Relaxed structures from a DFT study of La in place of Ba at the 180° domain wall on (100) in tetragonal BaTiO3

They can include metastable forms and reference structures, such as a clean host or a free molecule. Learned potentials proposed many of the starting structures, and made any amorphous part.

The defect with the wall at one place (Ba35LaO108Ti36, charge +1), relaxed in r2SCAN+rVV10:
180
Lattice="8.3186 0 0 0 7.8106 0 -0.0004 0 35.1627" pbc="T T T"
Ba 4.154 0.019 0.001
Ba 8.312 0.019 0.001
Ba 4.154 3.924 0.001
Ba 8.312 3.924 0.001
O 2.124 0.018 1.946
O 6.283 0.018 1.946
O 2.124 3.924 1.945
O 6.283 3.924 1.946
O 0.113 1.971 1.956
Ti 1.941 1.972 1.964
O 4.271 1.971 1.956
Ti 6.1 1.972 1.962
O 0.113 5.876 1.956
Ti 1.941 5.877 1.964
O 4.271 5.876 1.956
Ti 6.1 5.877 1.962
Ba 4.095 0.019 3.911
Ba 8.253 0.019 3.911
O 2.118 1.971 3.906
O 6.277 1.971 3.907
Ba 4.095 3.924 3.91
Ba 8.253 3.924 3.911
O 2.118 5.876 3.907
O 6.277 5.876 3.907
O 2.117 0.019 5.864
O 6.276 0.019 5.864
O 0.112 1.971 5.864
Ti 1.935 1.971 5.864
O 4.271 1.971 5.864
Ti 6.093 1.971 5.864
O 2.117 3.924 5.864
O 6.276 3.924 5.864
O 0.112 5.876 5.864
Ti 1.935 5.877 5.864
O 4.271 5.877 5.864
Ti 6.093 5.877 5.864
Ba 4.094 0.019 7.818
Ba 8.253 0.019 7.818
O 2.118 1.971 7.822
O 6.277 1.971 7.821
Ba 4.094 3.924 7.818
Ba 8.253 3.924 7.818
O 2.118 5.876 7.822
O 6.277 5.876 7.822
O 2.124 0.018 9.783
O 6.283 0.018 9.782
O 0.113 1.971 9.773
Ti 1.941 1.971 9.765
O 4.271 1.971 9.773
Ti 6.1 1.972 9.766
O 2.124 3.924 9.783
O 6.283 3.923 9.782
O 0.113 5.876 9.773
Ti 1.94 5.877 9.765
O 4.271 5.877 9.773
Ti 6.1 5.877 9.766
Ba 4.154 0.019 11.727
Ba 8.312 0.019 11.727
O 2.071 1.971 11.74
O 6.231 1.97 11.739
Ba 4.154 3.924 11.727
Ba 8.312 3.924 11.727
O 2.071 5.877 11.74
O 6.231 5.876 11.739
O 2.02 0.018 13.698
O 6.179 0.018 13.696
Ti 2.202 1.972 13.673
O 4.03 1.971 13.695
Ti 6.361 1.972 13.676
O 8.19 1.971 13.695
O 2.02 3.924 13.695
O 6.179 3.923 13.694
Ti 2.202 5.877 13.673
O 4.03 5.876 13.694
Ti 6.361 5.878 13.676
O 8.19 5.877 13.695
Ba 0.043 0.019 15.636
Ba 4.204 0.019 15.637
Ba 0.043 3.924 15.636
Ba 4.204 3.924 15.637
O 2.022 1.973 15.659
O 6.178 1.972 15.657
O 2.022 5.874 15.66
O 6.178 5.874 15.657
O 2.02 0.018 17.613
O 6.177 0.018 17.61
Ti 2.198 1.973 17.577
O 4.023 1.972 17.611
Ti 6.359 1.973 17.582
O 8.184 1.978 17.602
O 2.018 3.923 17.622
O 6.175 3.923 17.617
Ti 2.198 5.876 17.577
O 4.023 5.875 17.611
Ti 6.359 5.876 17.582
O 8.184 5.87 17.602
Ba 0.03 0.019 19.529
Ba 4.2 0.019 19.54
Ba 0.028 3.924 19.549
Ba 4.206 3.924 19.547
O 1.998 1.965 19.574
O 6.185 1.965 19.573
O 1.998 5.882 19.574
O 6.185 5.881 19.574
O 6.184 0.017 21.534
Ti 2.179 1.977 21.482
O 4.006 1.965 21.515
Ti 6.357 1.96 21.504
O 1.996 3.923 21.534
O 6.21 3.922 21.515
Ti 2.179 5.871 21.482
O 4.005 5.883 21.515
Ti 6.357 5.893 21.504
O 1.938 0.018 21.56
O 8.192 1.892 21.573
O 8.192 5.955 21.573
La 0.175 0.02 23.446
Ba 4.192 0.019 23.445
O 1.923 1.902 23.445
O 6.17 1.949 23.445
Ba 0.02 3.925 23.446
Ba 4.203 3.924 23.446
O 1.923 5.944 23.445
O 6.169 5.895 23.445
O 1.938 0.018 25.331
O 8.192 1.892 25.318
O 8.192 5.955 25.318
O 6.184 0.017 25.357
Ti 2.179 1.978 25.409
O 4.006 1.965 25.376
Ti 6.357 1.96 25.387
O 1.996 3.923 25.357
O 6.21 3.922 25.375
Ti 2.179 5.872 25.409
O 4.006 5.883 25.377
Ti 6.356 5.892 25.387
O 1.998 1.964 27.316
O 6.185 1.965 27.317
Ba 0.029 3.925 27.342
Ba 4.206 3.925 27.344
O 1.998 5.882 27.316
O 6.185 5.881 27.317
Ba 0.03 0.019 27.363
Ba 4.2 0.019 27.351
O 2.02 0.018 29.278
O 6.177 0.018 29.281
Ti 2.198 1.974 29.315
O 4.023 1.972 29.28
Ti 6.359 1.974 29.309
O 8.184 1.978 29.289
O 2.018 3.923 29.269
O 6.175 3.923 29.274
Ti 2.198 5.877 29.314
O 4.023 5.875 29.28
Ti 6.359 5.877 29.309
O 8.184 5.87 29.289
O 2.022 1.973 31.231
O 6.178 1.972 31.234
O 2.022 5.874 31.231
O 6.178 5.874 31.234
Ba 0.043 0.019 31.255
Ba 4.204 0.019 31.254
Ba 0.043 3.924 31.255
Ba 4.204 3.924 31.254
O 2.019 0.018 33.193
O 6.179 0.018 33.195
Ti 2.202 1.972 33.219
O 4.03 1.971 33.196
Ti 6.361 1.972 33.215
O 8.19 1.971 33.196
O 2.019 3.923 33.195
O 6.179 3.924 33.197
Ti 2.202 5.877 33.219
O 4.03 5.877 33.197
Ti 6.361 5.877 33.215
O 8.19 5.877 33.196
O 2.071 1.97 35.151
O 6.231 1.971 35.152
O 2.071 5.877 35.151
O 6.231 5.877 35.152

The defect with the wall at one place (Ba35LaO108Ti36, charge +1), relaxed in r2SCAN+rVV10:
180
Lattice="8.3186 0 0 0 7.8106 0 -0.0004 0 35.1627" pbc="T T T"
Ba 4.137 0.019 0.004
Ba 8.297 0.019 0.004
O 2.06 1.97 0.016
O 6.219 1.97 0.017
Ba 4.136 3.924 0.004
Ba 8.297 3.924 0.004
O 2.06 5.875 0.016
O 6.219 5.876 0.017
Ti 6.089 1.971 1.949
Ti 6.089 5.876 1.949
O 2.111 0.017 1.972
O 6.271 0.018 1.974
O 0.1 1.97 1.972
Ti 1.929 1.972 1.953
O 4.26 1.97 1.971
O 2.111 3.923 1.971
O 6.271 3.923 1.972
O 0.1 5.876 1.972
Ti 1.929 5.877 1.952
O 4.26 5.876 1.971
Ba 4.087 0.018 3.914
Ba 8.247 0.018 3.913
O 2.111 1.972 3.933
O 6.269 1.973 3.937
Ba 4.086 3.923 3.914
Ba 8.247 3.923 3.913
O 2.112 5.874 3.934
O 6.268 5.873 3.937
O 2.114 0.018 5.887
O 6.27 0.018 5.889
O 0.107 1.977 5.879
Ti 1.931 1.971 5.859
O 4.267 1.972 5.887
Ti 6.092 1.971 5.854
O 2.115 3.923 5.894
O 6.273 3.923 5.899
O 0.106 5.869 5.879
Ti 1.931 5.874 5.859
O 4.267 5.875 5.888
Ti 6.092 5.874 5.853
Ba 4.09 0.018 7.817
Ba 8.26 0.017 7.806
Ba 4.084 3.923 7.824
Ba 8.262 3.923 7.826
O 2.104 1.966 7.851
O 6.292 1.964 7.851
O 2.105 5.882 7.85
O 6.291 5.881 7.852
O 2.105 0.019 9.81
O 6.352 0.017 9.837
Ti 1.933 1.955 9.781
O 4.284 1.963 9.791
Ti 6.111 1.976 9.759
O 2.08 3.925 9.793
O 6.294 3.922 9.811
Ti 1.934 5.887 9.782
O 4.284 5.882 9.792
Ti 6.11 5.871 9.759
O 0.098 1.892 9.85
O 0.099 5.954 9.85
Ba 4.098 0.018 11.722
La 8.115 0.016 11.722
O 6.367 1.901 11.722
O 2.122 1.952 11.722
Ba 4.088 3.923 11.722
Ba 8.27 3.922 11.722
O 2.12 5.898 11.722
O 6.367 5.943 11.723
O 2.105 0.019 13.634
O 6.353 0.017 13.608
O 0.098 1.892 13.595
O 6.294 3.922 13.634
O 0.098 5.955 13.595
Ti 1.933 1.955 13.664
O 4.285 1.964 13.653
Ti 6.111 1.976 13.686
O 2.08 3.925 13.652
Ti 1.933 5.888 13.664
O 4.285 5.883 13.653
Ti 6.111 5.87 13.686
Ba 4.09 0.018 15.627
Ba 8.26 0.017 15.64
O 2.105 1.967 15.594
O 6.291 1.963 15.594
Ba 4.084 3.923 15.621
Ba 8.262 3.922 15.62
O 2.105 5.882 15.594
O 6.292 5.88 15.594
O 6.273 3.922 17.547
O 2.114 0.019 17.557
O 6.27 0.017 17.556
O 0.107 1.977 17.566
Ti 1.931 1.97 17.587
O 4.267 1.971 17.558
Ti 6.092 1.973 17.592
O 2.115 3.924 17.551
O 0.107 5.869 17.566
Ti 1.932 5.873 17.587
O 4.267 5.875 17.558
Ti 6.092 5.877 17.591
Ba 4.086 0.018 19.531
Ba 8.247 0.018 19.532
O 2.111 1.972 19.511
O 6.268 1.972 19.509
Ba 4.086 3.924 19.531
Ba 8.247 3.923 19.532
O 2.111 5.875 19.511
O 6.268 5.873 19.509
O 2.111 0.018 21.473
O 6.271 0.017 21.471
O 0.1 1.97 21.473
Ti 1.929 1.972 21.494
O 4.26 1.971 21.474
Ti 6.088 1.971 21.496
O 2.111 3.923 21.474
O 6.271 3.923 21.473
O 0.1 5.876 21.474
Ti 1.929 5.877 21.493
O 4.26 5.876 21.474
Ti 6.088 5.876 21.496
Ba 4.136 0.018 23.441
Ba 8.297 0.018 23.441
O 2.059 1.97 23.429
O 6.219 1.969 23.428
Ba 4.136 3.924 23.441
Ba 8.297 3.924 23.441
O 2.06 5.876 23.429
O 6.219 5.875 23.428
O 2.007 0.017 25.386
O 6.166 0.017 25.386
Ti 2.191 1.972 25.403
O 4.019 1.97 25.396
Ti 6.35 1.972 25.403
O 8.178 1.971 25.396
O 2.007 3.922 25.386
O 6.166 3.922 25.386
Ti 2.191 5.878 25.402
O 4.019 5.876 25.396
Ti 6.35 5.878 25.404
O 8.178 5.876 25.396
O 2.013 1.97 27.347
O 6.172 1.97 27.347
O 2.013 5.875 27.347
O 6.172 5.875 27.347
Ba 0.037 0.019 27.35
Ba 4.196 0.019 27.35
Ba 0.037 3.924 27.35
Ba 4.196 3.924 27.35
O 2.015 0.017 29.304
O 6.174 0.017 29.304
Ti 2.197 1.973 29.305
O 4.02 1.97 29.304
Ti 6.356 1.974 29.304
O 8.178 1.97 29.304
O 2.015 3.922 29.304
O 6.174 3.922 29.304
Ti 2.197 5.878 29.304
O 4.02 5.876 29.304
Ti 6.356 5.879 29.304
O 8.178 5.876 29.304
Ba 0.037 0.019 31.258
Ba 4.196 0.019 31.258
O 2.013 1.97 31.261
O 6.172 1.97 31.262
Ba 0.038 3.924 31.258
Ba 4.196 3.924 31.258
O 2.013 5.875 31.261
O 6.172 5.875 31.261
O 2.007 0.017 33.221
O 6.167 0.017 33.222
Ti 2.191 1.972 33.206
O 4.019 1.971 33.212
Ti 6.35 1.972 33.204
O 8.178 1.971 33.212
O 2.007 3.922 33.222
O 6.166 3.923 33.223
Ti 2.191 5.878 33.206
O 4.019 5.876 33.212
Ti 6.35 5.877 33.204
O 8.178 5.876 33.212

The defect with the wall at one place (Ba35LaO108Ti36, charge +1), relaxed in r2SCAN+rVV10:
180
Lattice="8.3186 0 0 0 7.8106 0 -0.0004 0 35.1627" pbc="T T T"
Ba 4.145 0.02 0.001
Ba 8.303 0.02 0.001
O 2.066 1.971 0.006
O 6.225 1.971 0.006
Ba 4.145 3.925 0.001
Ba 8.303 3.925 0.001
O 2.066 5.877 0.006
O 6.225 5.877 0.006
O 2.116 0.019 1.962
O 6.275 0.019 1.962
O 0.105 1.972 1.964
Ti 1.933 1.972 1.951
O 4.264 1.972 1.964
Ti 6.092 1.972 1.953
O 2.116 3.924 1.963
O 6.275 3.924 1.962
O 0.105 5.877 1.964
Ti 1.933 5.878 1.951
O 4.264 5.877 1.964
Ti 6.092 5.878 1.953
Ba 4.088 0.019 3.911
Ba 8.246 0.019 3.91
O 2.112 1.971 3.925
O 6.271 1.971 3.924
Ba 4.089 3.924 3.91
Ba 8.246 3.925 3.91
O 2.112 5.877 3.925
O 6.271 5.877 3.924
O 2.112 0.019 5.883
O 6.27 0.019 5.881
O 0.107 1.971 5.873
Ti 1.93 1.972 5.853
O 4.264 1.972 5.873
Ti 6.088 1.972 5.856
O 2.112 3.924 5.881
O 6.27 3.924 5.879
O 0.107 5.878 5.873
Ti 1.931 5.877 5.853
O 4.264 5.877 5.873
Ti 6.088 5.877 5.856
Ba 4.092 0.019 7.82
Ba 8.248 0.019 7.816
O 2.115 1.974 7.841
O 6.272 1.973 7.839
Ba 4.092 3.925 7.82
Ba 8.248 3.924 7.816
O 2.115 5.875 7.841
O 6.271 5.875 7.839
O 2.121 0.02 9.799
O 6.278 0.018 9.795
O 0.107 1.978 9.781
Ti 1.937 1.972 9.756
O 4.268 1.972 9.79
Ti 6.099 1.973 9.764
O 2.125 3.925 9.808
O 6.28 3.924 9.803
O 0.107 5.87 9.781
Ti 1.937 5.874 9.756
O 4.268 5.877 9.79
Ti 6.099 5.878 9.764
Ba 4.153 0.019 11.726
Ba 8.306 0.019 11.713
Ba 4.16 3.925 11.732
Ba 8.304 3.924 11.732
O 2.055 1.965 11.76
O 6.242 1.967 11.758
O 2.056 5.884 11.76
O 6.242 5.881 11.758
O 1.945 0.019 13.745
O 6.186 0.019 13.716
Ti 2.186 1.978 13.67
O 4.017 1.967 13.706
Ti 6.36 1.958 13.691
O 2 3.924 13.719
O 6.214 3.924 13.702
Ti 2.185 5.872 13.67
O 4.017 5.882 13.706
Ti 6.36 5.891 13.691
O 8.201 1.891 13.763
O 8.201 5.957 13.763
La 0.182 0.019 15.632
Ba 4.199 0.019 15.634
O 1.931 1.904 15.634
O 6.178 1.95 15.634
Ba 0.027 3.924 15.632
Ba 4.209 3.924 15.634
O 1.931 5.945 15.634
O 6.178 5.899 15.634
O 1.943 0.019 17.519
O 6.19 0.019 17.547
O 8.198 1.893 17.507
O 2.001 3.924 17.546
O 8.198 5.955 17.506
Ti 2.185 1.977 17.597
O 4.011 1.965 17.565
Ti 6.363 1.958 17.575
O 6.216 3.924 17.563
Ti 2.185 5.871 17.597
O 4.011 5.883 17.565
Ti 6.363 5.891 17.575
Ba 4.204 0.019 19.539
O 2.002 1.966 19.506
O 6.189 1.967 19.506
Ba 0.032 3.924 19.531
Ba 4.21 3.924 19.532
O 2.002 5.883 19.506
O 6.189 5.881 19.506
Ba 0.034 0.019 19.551
O 2.022 0.019 21.467
O 6.179 0.019 21.469
Ti 2.2 1.972 21.502
O 4.025 1.973 21.469
Ti 6.36 1.973 21.497
O 8.185 1.978 21.478
O 2.02 3.925 21.457
O 6.177 3.924 21.463
Ti 2.2 5.875 21.502
O 4.025 5.876 21.469
Ti 6.361 5.876 21.497
O 8.185 5.87 21.478
Ba 0.044 0.019 23.443
Ba 4.204 0.019 23.442
O 2.021 1.974 23.42
O 6.177 1.973 23.422
Ba 0.044 3.925 23.443
Ba 4.204 3.924 23.442
O 2.021 5.875 23.42
O 6.178 5.875 23.423
O 2.023 0.019 25.378
O 6.182 0.018 25.38
Ti 2.204 1.973 25.406
O 4.027 1.972 25.387
Ti 6.364 1.973 25.403
O 8.187 1.971 25.386
O 2.023 3.924 25.38
O 6.182 3.924 25.381
Ti 2.204 5.878 25.406
O 4.027 5.877 25.387
Ti 6.364 5.878 25.403
O 8.187 5.877 25.387
Ba 0.046 0.02 27.348
Ba 4.207 0.02 27.349
O 2.021 1.971 27.336
O 6.181 1.971 27.337
Ba 0.046 3.925 27.348
Ba 4.207 3.925 27.349
O 2.021 5.877 27.336
O 6.181 5.877 27.337
O 2.023 0.019 29.294
O 6.183 0.019 29.295
Ti 2.205 1.973 29.307
O 4.028 1.972 29.298
Ti 6.365 1.973 29.305
O 8.188 1.972 29.298
O 2.023 3.924 29.294
O 6.183 3.924 29.295
Ti 2.205 5.878 29.306
O 4.027 5.877 29.298
Ti 6.365 5.879 29.305
O 8.188 5.877 29.298
Ba 0.044 0.02 31.255
Ba 4.205 0.02 31.255
O 2.021 1.971 31.251
O 6.181 1.971 31.251
Ba 0.044 3.925 31.255
Ba 4.205 3.925 31.255
O 2.021 5.877 31.251
O 6.18 5.877 31.251
O 2.015 0.019 33.212
O 6.175 0.019 33.212
Ti 2.198 1.973 33.207
O 4.026 1.972 33.206
Ti 6.358 1.973 33.208
O 8.186 1.972 33.206
O 2.015 3.924 33.212
O 6.175 3.924 33.212
Ti 2.198 5.878 33.207
O 4.026 5.877 33.206
Ti 6.358 5.878 33.207
O 8.186 5.877 33.206

The defect with the wall at one place (Ba35LaO108Ti36, charge +1), relaxed in r2SCAN+rVV10:
180
Lattice="8.3186 0 0 0 7.8106 0 -0.0004 0 35.1627" pbc="T T T"
Ba 4.143 0.02 0.002
Ba 8.302 0.02 0.002
O 2.063 1.971 0.006
O 6.222 1.971 0.006
Ba 4.143 3.925 0.002
Ba 8.302 3.925 0.002
O 2.063 5.877 0.006
O 6.222 5.877 0.006
O 2.111 0.019 1.962
O 6.271 0.019 1.962
O 0.101 1.972 1.964
Ti 1.929 1.972 1.953
O 4.26 1.972 1.964
Ti 6.088 1.972 1.954
O 2.111 3.924 1.962
O 6.271 3.924 1.962
O 0.101 5.877 1.964
Ti 1.929 5.878 1.953
O 4.26 5.877 1.964
Ti 6.088 5.878 1.953
Ba 4.082 0.019 3.911
Ba 8.241 0.019 3.911
O 2.106 1.972 3.924
O 6.265 1.971 3.924
Ba 4.082 3.924 3.91
Ba 8.241 3.924 3.911
O 2.106 5.877 3.924
O 6.265 5.877 3.924
O 2.104 0.019 5.882
O 6.263 0.019 5.881
O 0.099 1.971 5.874
Ti 1.923 1.972 5.855
O 4.257 1.972 5.873
Ti 6.08 1.972 5.856
O 2.104 3.925 5.88
O 6.263 3.924 5.879
O 0.099 5.878 5.874
Ti 1.923 5.877 5.855
O 4.257 5.877 5.873
Ti 6.08 5.877 5.856
Ba 4.081 0.019 7.819
Ba 8.239 0.019 7.817
O 2.106 1.974 7.84
O 6.263 1.974 7.839
Ba 4.081 3.925 7.819
Ba 8.239 3.924 7.817
O 2.106 5.877 7.84
O 6.263 5.874 7.839
O 2.105 0.021 9.796
O 6.258 0.018 9.789
O 0.098 1.978 9.783
Ti 1.923 1.972 9.758
O 4.255 1.973 9.791
Ti 6.081 1.974 9.761
O 2.106 3.925 9.802
O 6.262 3.923 9.801
O 0.098 5.87 9.783
Ti 1.923 5.874 9.759
O 4.255 5.876 9.791
Ti 6.081 5.878 9.761
Ba 4.08 0.019 11.724
Ba 8.245 0.018 11.709
Ba 4.081 3.925 11.732
Ba 8.242 3.924 11.728
O 2.091 1.97 11.76
O 6.275 1.962 11.75
O 2.091 5.883 11.76
O 6.275 5.884 11.751
O 2.072 0.021 13.73
O 6.341 0.018 13.742
O 0.078 1.896 13.748
Ti 1.925 1.963 13.678
O 4.262 1.962 13.696
Ti 6.105 1.968 13.67
O 2.076 3.927 13.714
O 6.285 3.923 13.709
Ti 1.926 5.881 13.679
O 4.262 5.886 13.696
Ti 6.104 5.88 13.67
O 0.078 5.953 13.748
Ba 4.145 0.018 15.63
La 8.304 0.016 15.63
O 2.011 1.926 15.633
O 6.281 1.92 15.627
Ba 4.146 3.923 15.63
Ba 8.305 3.923 15.63
O 2.01 5.93 15.633
O 6.281 5.926 15.627
O 1.949 0.022 17.517
O 6.219 0.018 17.531
O 8.213 1.897 17.513
O 6.214 3.924 17.546
O 8.213 5.953 17.512
Ti 2.186 1.965 17.589
O 4.029 1.962 17.564
Ti 6.366 1.965 17.581
O 2.006 3.927 17.552
Ti 2.186 5.877 17.59
O 4.029 5.887 17.564
Ti 6.366 5.883 17.581
Ba 4.212 0.018 19.535
O 2.017 1.964 19.509
O 6.2 1.968 19.5
Ba 0.049 3.924 19.531
Ba 4.21 3.924 19.528
O 2.017 5.888 19.509
O 6.201 5.879 19.5
Ba 0.046 0.019 19.551
O 2.033 0.02 21.471
O 6.187 0.018 21.464
Ti 2.211 1.972 21.499
O 4.036 1.972 21.469
Ti 6.368 1.974 21.502
O 8.193 1.978 21.477
O 2.03 3.925 21.459
O 6.185 3.924 21.459
Ti 2.21 5.876 21.499
O 4.036 5.876 21.469
Ti 6.369 5.876 21.501
O 8.193 5.87 21.477
Ba 0.052 0.02 23.443
Ba 4.211 0.019 23.441
O 2.029 1.974 23.422
O 6.185 1.972 23.42
Ba 0.053 3.925 23.443
Ba 4.21 3.925 23.441
O 2.029 5.874 23.421
O 6.185 5.875 23.42
O 2.029 0.019 25.379
O 6.188 0.018 25.378
Ti 2.211 1.973 25.404
O 4.034 1.972 25.387
Ti 6.369 1.973 25.405
O 8.192 1.971 25.387
O 2.029 3.924 25.381
O 6.188 3.924 25.379
Ti 2.211 5.878 25.404
O 4.034 5.877 25.387
Ti 6.369 5.878 25.405
O 8.192 5.878 25.387
Ba 0.051 0.02 27.349
Ba 4.21 0.02 27.349
O 2.026 1.971 27.337
O 6.185 1.971 27.336
Ba 0.051 3.925 27.349
Ba 4.21 3.925 27.349
O 2.026 5.877 27.337
O 6.185 5.876 27.336
O 2.026 0.018 29.295
O 6.185 0.018 29.294
Ti 2.208 1.973 29.306
O 4.031 1.972 29.298
Ti 6.367 1.974 29.307
O 8.19 1.972 29.298
O 2.026 3.924 29.294
O 6.185 3.923 29.294
Ti 2.208 5.879 29.306
O 4.03 5.877 29.298
Ti 6.367 5.879 29.307
O 8.19 5.877 29.298
Ba 0.046 0.02 31.256
Ba 4.205 0.02 31.256
O 2.022 1.971 31.251
O 6.181 1.971 31.251
Ba 0.046 3.925 31.256
Ba 4.205 3.925 31.256
O 2.022 5.876 31.252
O 6.181 5.876 31.251
O 2.015 0.019 33.212
O 6.174 0.019 33.212
Ti 2.198 1.973 33.208
O 4.026 1.972 33.206
Ti 6.357 1.973 33.208
O 8.185 1.972 33.206
O 2.015 3.924 33.212
O 6.174 3.924 33.212
Ti 2.198 5.878 33.208
O 4.026 5.877 33.207
Ti 6.357 5.878 33.208
O 8.185 5.877 33.206

The defect with the wall at one place (Ba35LaO108Ti36, charge +1), relaxed in r2SCAN+rVV10:
180
Lattice="8.3186 0 0 0 7.8106 0 -0.0004 0 35.1627" pbc="T T T"
Ba 4.142 0.02 0.003
Ba 8.302 0.02 0.003
O 2.063 1.971 0.006
O 6.223 1.971 0.007
Ba 4.142 3.925 0.003
Ba 8.302 3.925 0.003
O 2.063 5.877 0.006
O 6.223 5.877 0.007
O 2.113 0.019 1.962
O 6.273 0.019 1.963
O 0.102 1.972 1.965
Ti 1.93 1.972 1.955
O 4.262 1.972 1.965
Ti 6.09 1.972 1.954
O 2.113 3.924 1.962
O 6.273 3.924 1.963
O 0.102 5.877 1.966
Ti 1.93 5.878 1.955
O 4.262 5.877 1.965
Ti 6.09 5.878 1.954
Ba 4.085 0.019 3.912
Ba 8.245 0.019 3.913
O 2.109 1.972 3.924
O 6.268 1.971 3.925
Ba 4.084 3.924 3.912
Ba 8.245 3.924 3.913
O 2.109 5.877 3.924
O 6.268 5.877 3.925
O 2.108 0.019 5.881
O 6.268 0.019 5.883
O 0.103 1.971 5.875
Ti 1.926 1.971 5.859
O 4.263 1.972 5.874
Ti 6.086 1.972 5.855
O 2.108 3.925 5.88
O 6.268 3.924 5.881
O 0.103 5.877 5.875
Ti 1.927 5.877 5.859
O 4.263 5.877 5.874
Ti 6.086 5.877 5.855
Ba 4.086 0.019 7.819
Ba 8.246 0.019 7.819
O 2.113 1.973 7.839
O 6.269 1.973 7.842
Ba 4.086 3.925 7.819
Ba 8.246 3.924 7.819
O 2.113 5.876 7.839
O 6.269 5.874 7.842
O 2.111 0.02 9.793
O 6.267 0.018 9.794
O 0.105 1.978 9.783
Ti 1.93 1.971 9.764
O 4.265 1.973 9.792
Ti 6.09 1.974 9.759
O 2.113 3.925 9.799
O 6.27 3.924 9.804
O 0.105 5.87 9.783
Ti 1.93 5.874 9.764
O 4.265 5.876 9.792
Ti 6.09 5.877 9.759
Ba 4.086 0.019 11.722
Ba 8.256 0.018 11.71
Ba 4.08 3.924 11.729
Ba 8.258 3.924 11.73
O 2.101 1.968 11.755
O 6.288 1.966 11.756
O 2.101 5.882 11.755
O 6.288 5.883 11.755
O 2.1 0.02 13.714
O 6.347 0.019 13.742
Ti 1.927 1.956 13.686
O 4.279 1.965 13.696
Ti 6.106 1.975 13.664
O 2.074 3.925 13.698
O 6.289 3.925 13.716
Ti 1.927 5.889 13.686
O 4.279 5.883 13.696
Ti 6.105 5.869 13.664
O 0.092 1.894 13.754
O 0.092 5.955 13.754
Ba 4.091 0.018 15.627
La 8.108 0.018 15.629
O 6.359 1.904 15.627
O 2.112 1.951 15.627
Ba 4.08 3.923 15.627
Ba 8.263 3.923 15.629
O 2.112 5.901 15.627
O 6.359 5.946 15.627
O 2.105 0.02 17.545
O 6.345 0.019 17.517
O 0.09 1.891 17.498
O 6.29 3.924 17.543
O 0.09 5.958 17.498
Ti 1.93 1.954 17.57
O 4.274 1.966 17.555
Ti 6.105 1.977 17.591
O 2.076 3.926 17.559
Ti 1.931 5.888 17.57
O 4.273 5.882 17.555
Ti 6.105 5.87 17.591
Ba 4.137 0.019 19.535
Ba 8.303 0.018 19.548
O 2.049 1.968 19.503
O 6.235 1.965 19.501
Ba 4.131 3.924 19.529
Ba 8.306 3.924 19.529
O 2.049 5.882 19.503
O 6.235 5.883 19.501
O 2.013 0.02 21.466
O 6.17 0.019 21.462
Ti 2.191 1.972 21.497
O 4.022 1.972 21.471
Ti 6.353 1.974 21.505
O 8.183 1.979 21.48
O 2.01 3.925 21.459
O 6.166 3.924 21.453
Ti 2.191 5.876 21.497
O 4.022 5.877 21.471
Ti 6.353 5.876 21.505
O 8.183 5.87 21.48
Ba 0.042 0.019 23.444
Ba 4.198 0.019 23.441
O 2.019 1.973 23.422
O 6.176 1.973 23.419
Ba 0.042 3.925 23.444
Ba 4.198 3.925 23.44
O 2.019 5.876 23.422
O 6.176 5.874 23.419
O 2.02 0.019 25.38
O 6.178 0.018 25.377
Ti 2.202 1.973 25.404
O 4.026 1.972 25.387
Ti 6.36 1.973 25.408
O 8.183 1.971 25.387
O 2.02 3.924 25.381
O 6.178 3.924 25.379
Ti 2.202 5.878 25.404
O 4.026 5.877 25.387
Ti 6.36 5.878 25.408
O 8.183 5.877 25.387
Ba 0.044 0.02 27.35
Ba 4.202 0.02 27.349
O 2.018 1.971 27.337
O 6.177 1.971 27.336
Ba 0.044 3.925 27.35
Ba 4.202 3.925 27.349
O 2.018 5.877 27.337
O 6.177 5.877 27.336
O 2.021 0.018 29.295
O 6.18 0.018 29.295
Ti 2.203 1.973 29.307
O 4.026 1.972 29.299
Ti 6.361 1.973 29.309
O 8.184 1.972 29.299
O 2.021 3.924 29.295
O 6.18 3.924 29.294
Ti 2.203 5.879 29.307
O 4.026 5.877 29.299
Ti 6.361 5.879 29.309
O 8.184 5.877 29.299
Ba 0.043 0.02 31.257
Ba 4.201 0.02 31.257
O 2.018 1.971 31.252
O 6.178 1.971 31.251
Ba 0.043 3.925 31.257
Ba 4.201 3.925 31.257
O 2.018 5.876 31.252
O 6.178 5.877 31.251
O 2.013 0.019 33.213
O 6.172 0.019 33.213
Ti 2.196 1.973 33.21
O 4.024 1.972 33.207
Ti 6.355 1.973 33.21
O 8.183 1.972 33.207
O 2.013 3.924 33.213
O 6.172 3.924 33.213
Ti 2.196 5.878 33.21
O 4.024 5.877 33.207
Ti 6.355 5.878 33.21
O 8.183 5.877 33.207
